Relaxed structures from a DFT study of C2 adsorbed on Al-terminated RuAl(100)

They can include metastable forms and reference structures, such as a clean host or a free molecule. Learned potentials proposed many of the starting structures, and made any amorphous part.

A slab (Al48C2Ru36), relaxed in rev-vdW-DF2 with the first 48 atoms held:
86
Lattice="10.7907 0 0 -4.1503 9.9606 0 0 0 22.5" pbc="T T F"
Al 0 0 6
Al 4.15 0.83 6
Al 8.3 1.66 6
Al 1.66 2.49 6
Al 5.81 3.32 6
Al -0.83 4.15 6
Al 3.32 4.98 6
Al 7.471 5.81 6
Al 0.83 6.64 6
Al 4.98 7.471 6
Al -1.66 8.3 6
Al 2.49 9.131 6
Ru 2.075 0.415 7.496
Ru 6.225 1.245 7.496
Ru -0.415 2.075 7.496
Ru 3.735 2.905 7.496
Ru 7.886 3.735 7.496
Ru 1.245 4.565 7.496
Ru 5.395 5.395 7.496
Ru -1.245 6.225 7.496
Ru 2.905 7.056 7.496
Ru 7.055 7.886 7.496
Ru 0.415 8.716 7.496
Ru 4.565 9.546 7.496
Al 0 0 8.993
Al 4.15 0.83 8.993
Al 8.3 1.66 8.993
Al 1.66 2.49 8.993
Al 5.81 3.32 8.993
Al -0.83 4.15 8.993
Al 3.32 4.98 8.993
Al 7.471 5.81 8.993
Al 0.83 6.64 8.993
Al 4.98 7.471 8.993
Al -1.66 8.3 8.993
Al 2.49 9.131 8.993
Ru 2.075 0.415 10.489
Ru 6.225 1.245 10.489
Ru -0.415 2.075 10.489
Ru 3.735 2.905 10.489
Ru 7.886 3.735 10.489
Ru 1.245 4.565 10.489
Ru 5.395 5.395 10.489
Ru -1.245 6.225 10.489
Ru 2.905 7.056 10.489
Ru 7.055 7.886 10.489
Ru 0.415 8.716 10.489
Ru 4.565 9.546 10.489
Al 10.784 0.006 11.963
Al 4.148 0.834 11.961
Al 8.306 1.655 11.968
Al 1.66 2.496 11.965
Al 5.807 3.329 11.97
Al -0.83 4.153 11.968
Al 3.323 4.974 11.984
Al 7.469 5.808 11.984
Al 0.823 6.638 11.963
Al 4.982 7.468 11.974
Al -1.657 8.299 11.961
Al 2.494 9.132 11.959
Ru 2.075 0.42 13.51
Ru 6.229 1.222 13.502
Ru -0.414 2.073 13.528
Ru 3.742 2.915 13.535
Ru 7.875 3.742 13.528
Ru 1.24 4.568 13.537
Ru -1.243 6.231 13.537
Ru 2.913 7.059 13.484
Ru 7.045 7.888 13.489
Ru 0.411 8.722 13.522
Ru 5.394 5.404 13.577
Ru 4.566 9.542 13.553
Al 4.147 0.838 14.781
Al 8.297 1.673 14.781
Al 1.662 2.486 14.788
Al 5.823 3.255 14.777
Al -0.838 4.146 14.787
Al 0.847 6.655 14.776
Al 4.975 7.497 14.849
Al -1.677 8.309 14.776
Al 2.485 9.104 14.784
Al -4.135 9.946 14.784
Al 3.216 4.973 14.882
Al 7.57 5.845 14.882
C 4.716 5.511 16.033
C 5.979 5.758 16.033

A slab (Al48C2Ru36), relaxed in rev-vdW-DF2 with the first 48 atoms held:
86
Lattice="10.7907 0 0 -4.1503 9.9606 0 0 0 22.5" pbc="T T F"
Al 0 0 6
Al 4.15 0.83 6
Al 8.3 1.66 6
Al 1.66 2.49 6
Al 5.81 3.32 6
Al -0.83 4.15 6
Al 3.32 4.98 6
Al 7.471 5.81 6
Al 0.83 6.64 6
Al 4.98 7.471 6
Al -1.66 8.3 6
Al 2.49 9.131 6
Ru 2.075 0.415 7.496
Ru 6.225 1.245 7.496
Ru -0.415 2.075 7.496
Ru 3.735 2.905 7.496
Ru 7.886 3.735 7.496
Ru 1.245 4.565 7.496
Ru 5.395 5.395 7.496
Ru -1.245 6.225 7.496
Ru 2.905 7.056 7.496
Ru 7.055 7.886 7.496
Ru 0.415 8.716 7.496
Ru 4.565 9.546 7.496
Al 0 0 8.993
Al 4.15 0.83 8.993
Al 8.3 1.66 8.993
Al 1.66 2.49 8.993
Al 5.81 3.32 8.993
Al -0.83 4.15 8.993
Al 3.32 4.98 8.993
Al 7.471 5.81 8.993
Al 0.83 6.64 8.993
Al 4.98 7.471 8.993
Al -1.66 8.3 8.993
Al 2.49 9.131 8.993
Ru 2.075 0.415 10.489
Ru 6.225 1.245 10.489
Ru -0.415 2.075 10.489
Ru 3.735 2.905 10.489
Ru 7.886 3.735 10.489
Ru 1.245 4.565 10.489
Ru 5.395 5.395 10.489
Ru -1.245 6.225 10.489
Ru 2.905 7.056 10.489
Ru 7.055 7.886 10.489
Ru 0.415 8.716 10.489
Ru 4.565 9.546 10.489
Al 10.788 0.002 11.961
Al 4.156 0.832 11.965
Al 8.301 1.653 11.963
Al 1.665 2.489 11.961
Al 5.804 3.32 11.984
Al -0.83 4.154 11.959
Al 3.33 4.981 11.97
Al 7.468 5.811 11.974
Al 0.823 6.643 11.968
Al 4.979 7.469 11.984
Al -1.653 8.297 11.963
Al 2.492 9.132 11.968
Ru 2.079 0.417 13.509
Ru 6.23 1.241 13.537
Ru -0.407 2.074 13.522
Ru 3.742 2.915 13.536
Ru 7.886 3.744 13.484
Ru 1.222 4.56 13.502
Ru 2.915 7.048 13.528
Ru 7.062 7.877 13.489
Ru 0.412 8.716 13.528
Ru 4.569 9.549 13.537
Ru 5.405 5.397 13.577
Ru -1.248 6.224 13.553
Al 4.146 0.83 14.788
Al 8.308 1.681 14.776
Al 1.669 2.491 14.781
Al -0.853 4.135 14.784
Al 3.255 4.967 14.777
Al 7.497 5.816 14.849
Al 0.844 6.642 14.781
Al -1.679 8.309 14.784
Al 2.489 9.121 14.787
Al -4.136 9.948 14.776
Al 5.843 3.221 14.882
Al 4.974 7.575 14.883
C 5.765 4.813 16.033
C 5.507 6.074 16.033

A slab (Al48C2Ru36), relaxed in rev-vdW-DF2 with the first 48 atoms held:
86
Lattice="10.7907 0 0 -4.1503 9.9606 0 0 0 22.5" pbc="T T F"
Al 0 0 6
Al 4.15 0.83 6
Al 8.3 1.66 6
Al 1.66 2.49 6
Al 5.81 3.32 6
Al -0.83 4.15 6
Al 3.32 4.98 6
Al 7.471 5.81 6
Al 0.83 6.64 6
Al 4.98 7.471 6
Al -1.66 8.3 6
Al 2.49 9.131 6
Ru 2.075 0.415 7.496
Ru 6.225 1.245 7.496
Ru -0.415 2.075 7.496
Ru 3.735 2.905 7.496
Ru 7.886 3.735 7.496
Ru 1.245 4.565 7.496
Ru 5.395 5.395 7.496
Ru -1.245 6.225 7.496
Ru 2.905 7.056 7.496
Ru 7.055 7.886 7.496
Ru 0.415 8.716 7.496
Ru 4.565 9.546 7.496
Al 0 0 8.993
Al 4.15 0.83 8.993
Al 8.3 1.66 8.993
Al 1.66 2.49 8.993
Al 5.81 3.32 8.993
Al -0.83 4.15 8.993
Al 3.32 4.98 8.993
Al 7.471 5.81 8.993
Al 0.83 6.64 8.993
Al 4.98 7.471 8.993
Al -1.66 8.3 8.993
Al 2.49 9.131 8.993
Ru 2.075 0.415 10.489
Ru 6.225 1.245 10.489
Ru -0.415 2.075 10.489
Ru 3.735 2.905 10.489
Ru 7.886 3.735 10.489
Ru 1.245 4.565 10.489
Ru 5.395 5.395 10.489
Ru -1.245 6.225 10.489
Ru 2.905 7.056 10.489
Ru 7.055 7.886 10.489
Ru 0.415 8.716 10.489
Ru 4.565 9.546 10.489
Al 4.137 0.817 11.993
Al 8.322 1.657 11.954
Al 1.663 2.493 11.978
Al 5.8 3.339 11.954
Al -0.82 4.132 11.954
Al 3.318 4.978 11.978
Al 7.449 5.813 11.954
Al 0.843 6.653 11.993
Al 4.982 7.474 11.978
Al -1.653 8.317 11.993
Al 2.483 9.114 11.993
Al 6.639 9.957 11.978
Ru 6.238 1.263 13.42
Ru -1.257 6.207 13.42
Ru 2.091 0.404 13.534
Ru -0.421 2.079 13.531
Ru 3.741 2.9 13.548
Ru 7.886 3.735 13.497
Ru 1.239 4.571 13.547
Ru 5.401 5.391 13.531
Ru 2.889 7.066 13.534
Ru 7.062 7.882 13.547
Ru 4.558 9.549 13.547
Ru 0.415 8.716 13.588
Al 0.018 0.01 14.79
Al 8.27 1.668 14.777
Al 1.657 2.469 14.79
Al 5.83 3.295 14.777
Al -0.849 4.175 14.777
Al 3.323 5.001 14.79
Al 7.501 5.802 14.777
Al 4.962 7.46 14.79
Al 4.179 0.895 14.936
Al 0.801 6.575 14.936
Al -1.708 8.248 14.936
Al 2.538 9.183 14.936
C 0.038 8.15 15.936
C 0.792 9.281 15.936
